Relaxed surfaces of Ca2Au6Sn (P-3m1)

Miller indices refer to the conventional cell with roughly a = 6.4 Å, c = 5.5 Å. A slab's termination, or an adsorbate's site, needn't be the most stable one. Unless it was free, the lattice is the bulk crystal's, which may come from another functional.

A (10-10) slab with CO2H added as an adsorbate (24 Au, 1 C, 8 Ca, 1 H, 2 O and 4 Sn atoms), relaxed in r2SCAN with the first 27 atoms held:
40
Lattice="8.4468 0 0 1.1087 8.3737 0 0 0 26.0232" pbc="T T F"
Sn 1.222 8.244 6.133
Au 2.504 0.112 7.296
Au 9.115 5.906 7.296
Au 4.77 2.013 7.459
Au 6.934 3.909 7.459
Au 7.404 1.19 8.189
Ca 1.747 2.909 8.155
Ca 6.442 7.024 8.155
Au 3.401 5.758 8.286
Au 3.578 0.737 9.703
Au 8.356 4.923 9.703
Ca 5.39 3.488 9.928
Ca 1.721 7.675 9.928
Au 6.21 0.439 10.732
Au 8.306 2.275 10.732
Au 2.541 4.625 10.732
Au 4.636 6.462 10.732
Sn 2.389 2.093 11.762
Sn 7.167 6.28 11.762
Au 4.919 1.912 12.791
Au 7.015 3.748 12.791
Au 1.25 6.099 12.791
Au 3.345 7.935 12.791
Ca 7.834 0.699 13.595
Ca 4.165 4.886 13.595
Au 1.2 3.45 13.821
Au 5.978 7.637 13.821
Au 6.062 2.871 15.222
Ca 7.861 5.49 15.309
Au 2.229 7.282 15.312
Ca 3.089 1.367 15.475
Au 2.485 4.602 16.042
Au 4.796 6.331 16.056
Au 0.401 2.53 16.244
Au 7.153 8.126 16.211
C 5.275 2.557 17.134
O 4.133 2.138 17.34
Sn 8.401 0.147 17.394
H 6.915 3.017 17.919
O 6.001 2.844 18.211

A (10-10) slab with CO2H added as an adsorbate (24 Au, 1 C, 8 Ca, 1 H, 2 O and 4 Sn atoms), relaxed in r2SCAN with the first 27 atoms held:
40
Lattice="8.4468 0 0 1.1087 8.3737 0 0 0 26.0232" pbc="T T F"
Sn 1.222 8.244 6.133
Au 2.504 0.112 7.296
Au 9.115 5.906 7.296
Au 4.77 2.013 7.459
Au 6.934 3.909 7.459
Au 7.404 1.19 8.189
Ca 1.747 2.909 8.155
Ca 6.442 7.024 8.155
Au 3.401 5.758 8.286
Au 3.578 0.737 9.703
Au 8.356 4.923 9.703
Ca 5.39 3.488 9.928
Ca 1.721 7.675 9.928
Au 6.21 0.439 10.732
Au 8.306 2.275 10.732
Au 2.541 4.625 10.732
Au 4.636 6.462 10.732
Sn 2.389 2.093 11.762
Sn 7.167 6.28 11.762
Au 4.919 1.912 12.791
Au 7.015 3.748 12.791
Au 1.25 6.099 12.791
Au 3.345 7.935 12.791
Ca 7.834 0.699 13.595
Ca 4.165 4.886 13.595
Au 1.2 3.45 13.821
Au 5.978 7.637 13.821
Au 6.174 2.701 15.203
Au 2.379 7.18 15.326
Ca 3.149 1.38 15.35
Ca 7.957 5.504 15.607
Au 6.142 0.053 16.109
Au 2.556 4.458 16.08
Au 4.968 6.384 16.13
Au 0.475 2.4 16.224
Sn 0.041 0.056 17.396
O 7.123 5.073 17.699
C 5.914 5.291 17.652
H 4.246 5.006 18.445
O 5.173 4.814 18.652

A (10-10) slab with CO2H added as an adsorbate (24 Au, 1 C, 8 Ca, 1 H, 2 O and 4 Sn atoms), relaxed in r2SCAN with the first 27 atoms held:
40
Lattice="8.4468 0 0 1.1087 8.3737 0 0 0 26.0232" pbc="T T F"
Sn 1.222 8.244 6.133
Au 2.504 0.112 7.296
Au 9.115 5.906 7.296
Au 4.77 2.013 7.459
Au 6.934 3.909 7.459
Au 7.404 1.19 8.189
Ca 1.747 2.909 8.155
Ca 6.442 7.024 8.155
Au 3.401 5.758 8.286
Au 3.578 0.737 9.703
Au 8.356 4.923 9.703
Ca 5.39 3.488 9.928
Ca 1.721 7.675 9.928
Au 6.21 0.439 10.732
Au 8.306 2.275 10.732
Au 2.541 4.625 10.732
Au 4.636 6.462 10.732
Sn 2.389 2.093 11.762
Sn 7.167 6.28 11.762
Au 4.919 1.912 12.791
Au 7.015 3.748 12.791
Au 1.25 6.099 12.791
Au 3.345 7.935 12.791
Ca 7.834 0.699 13.595
Ca 4.165 4.886 13.595
Au 1.2 3.45 13.821
Au 5.978 7.637 13.821
Au 6.314 2.434 15.142
Au 2.078 7.267 15.323
Ca 3.412 1.533 15.848
Ca 7.588 5.194 15.847
Au 2.467 4.604 16.027
Au 4.667 6.534 16.028
Au 0.553 2.38 16.214
Au 7.121 8.139 16.216
O 4.598 2.694 17.39
O 6.283 4.169 17.389
Sn 8.341 0.119 17.454
C 5.358 3.527 17.945
H 5.198 3.71 19.018

A (10-10) slab with CO2H added as an adsorbate (24 Au, 1 C, 8 Ca, 1 H, 2 O and 4 Sn atoms), relaxed in r2SCAN with the first 27 atoms held:
40
Lattice="8.4468 0 0 1.1087 8.3737 0 0 0 26.0232" pbc="T T F"
Sn 1.222 8.244 6.133
Au 2.504 0.112 7.296
Au 9.115 5.906 7.296
Au 4.77 2.013 7.459
Au 6.934 3.909 7.459
Au 7.404 1.19 8.189
Ca 1.747 2.909 8.155
Ca 6.442 7.024 8.155
Au 3.401 5.758 8.286
Au 3.578 0.737 9.703
Au 8.356 4.923 9.703
Ca 5.39 3.488 9.928
Ca 1.721 7.675 9.928
Au 6.21 0.439 10.732
Au 8.306 2.275 10.732
Au 2.541 4.625 10.732
Au 4.636 6.462 10.732
Sn 2.389 2.093 11.762
Sn 7.167 6.28 11.762
Au 4.919 1.912 12.791
Au 7.015 3.748 12.791
Au 1.25 6.099 12.791
Au 3.345 7.935 12.791
Ca 7.834 0.699 13.595
Ca 4.165 4.886 13.595
Au 1.2 3.45 13.821
Au 5.978 7.637 13.821
Ca 3.114 1.371 15.331
Au 6.256 2.63 15.264
Au 2.179 7.16 15.262
Ca 7.879 5.482 15.71
Au 2.742 4.485 16.112
Au 4.775 6.415 16.083
Au 6.896 8.326 16.25
Au 0.629 2.634 16.369
Sn 8.266 0.225 17.121
O 8.455 5.644 17.879
C 8.976 6.194 18.867
O 1.022 7.365 18.916
H 9.03 5.633 19.812

A (10-10) slab (24 Au, 8 Ca and 4 Sn atoms), relaxed in r2SCAN with the first 27 atoms held:
36
Lattice="8.4468 0 0 1.1087 8.3737 0 0 0 26.0232" pbc="T T F"
Sn 1.222 8.244 6.133
Au 2.504 0.112 7.296
Au 9.115 5.906 7.296
Au 4.77 2.013 7.459
Au 6.934 3.909 7.459
Au 7.404 1.19 8.189
Ca 1.747 2.909 8.155
Ca 6.442 7.024 8.155
Au 3.401 5.758 8.286
Au 3.578 0.737 9.703
Au 8.356 4.923 9.703
Ca 5.39 3.488 9.928
Ca 1.721 7.675 9.928
Au 6.21 0.439 10.732
Au 8.306 2.275 10.732
Au 2.541 4.625 10.732
Au 4.636 6.462 10.732
Sn 2.389 2.093 11.762
Sn 7.167 6.28 11.762
Au 4.919 1.912 12.791
Au 7.015 3.748 12.791
Au 1.25 6.099 12.791
Au 3.345 7.935 12.791
Ca 7.834 0.699 13.595
Ca 4.165 4.886 13.595
Au 1.2 3.45 13.821
Au 5.978 7.637 13.821
Au 6.167 2.603 15.241
Au 2.149 7.188 15.339
Ca 3.119 1.349 15.373
Ca 7.809 5.46 15.373
Au 2.619 4.472 16.07
Au 4.78 6.365 16.07
Au 0.45 2.462 16.228
Au 7.05 8.251 16.229
Sn 8.325 0.134 17.4
